Relaxed structures: Fm-3m Co2FeSi(110) on P-43m Cu3VS4(110)

2 cells of Co2FeSi(110) on 1 of Cu3VS4(110), with [001] along [001]; the film is strained by −4.4% and −4.4% in the plane and +4.8% along its normal. The learned potential PET-MAD placed the film on the substrate, for up to three pairs of terminations. DFT then relaxed up to 6 Å on each side of the interface, with the rest of the substrate held and the rest of the film rigid, and the same atoms of each slab alone.

The strained slab of Fm-3m Co2FeSi(110) alone (24 Co, 12 Fe and 12 Si atoms), relaxed in r2SCAN+rVV10:
48
Lattice="5.3421 0 0 0 7.5549 0 0 0 24" pbc="T T F"
Si 1.301 1.689 6.888
Fe 3.973 1.689 6.899
Si 1.301 5.466 6.888
Fe 3.973 5.466 6.899
Co 0.005 3.578 7.068
Co 2.598 3.578 7.068
Co 0.005 7.355 7.068
Co 2.598 7.355 7.068
Co 2.651 1.689 9.009
Co 5.294 1.689 9.009
Fe 1.301 3.578 9.006
Si 3.973 3.578 8.954
Co 2.651 5.466 9.009
Co 5.294 5.466 9.009
Fe 1.301 7.355 9.006
Si 3.973 7.355 8.954
Si 1.301 1.689 11.004
Fe 3.973 1.689 11.005
Co 2.632 3.578 11.03
Co 5.313 3.578 11.03
Si 1.301 5.466 11.004
Fe 3.973 5.466 11.005
Co 2.632 7.355 11.03
Co 5.313 7.355 11.03
Co 2.637 1.689 13.035
Co 5.308 1.689 13.035
Fe 1.301 3.578 13.035
Si 3.973 3.578 13.035
Co 2.637 5.466 13.035
Co 5.308 5.466 13.035
Fe 1.301 7.355 13.035
Si 3.973 7.355 13.035
Si 1.301 1.689 15.106
Fe 3.973 1.689 15.106
Co 2.637 3.578 15.106
Co 5.308 3.578 15.106
Si 1.301 5.466 15.106
Fe 3.973 5.466 15.106
Co 2.637 7.355 15.106
Co 5.308 7.355 15.106
Co 2.637 1.689 17.177
Co 5.308 1.689 17.177
Fe 1.301 3.578 17.177
Si 3.973 3.578 17.177
Co 2.637 5.466 17.177
Co 5.308 5.466 17.177
Fe 1.301 7.355 17.177
Si 3.973 7.355 17.177
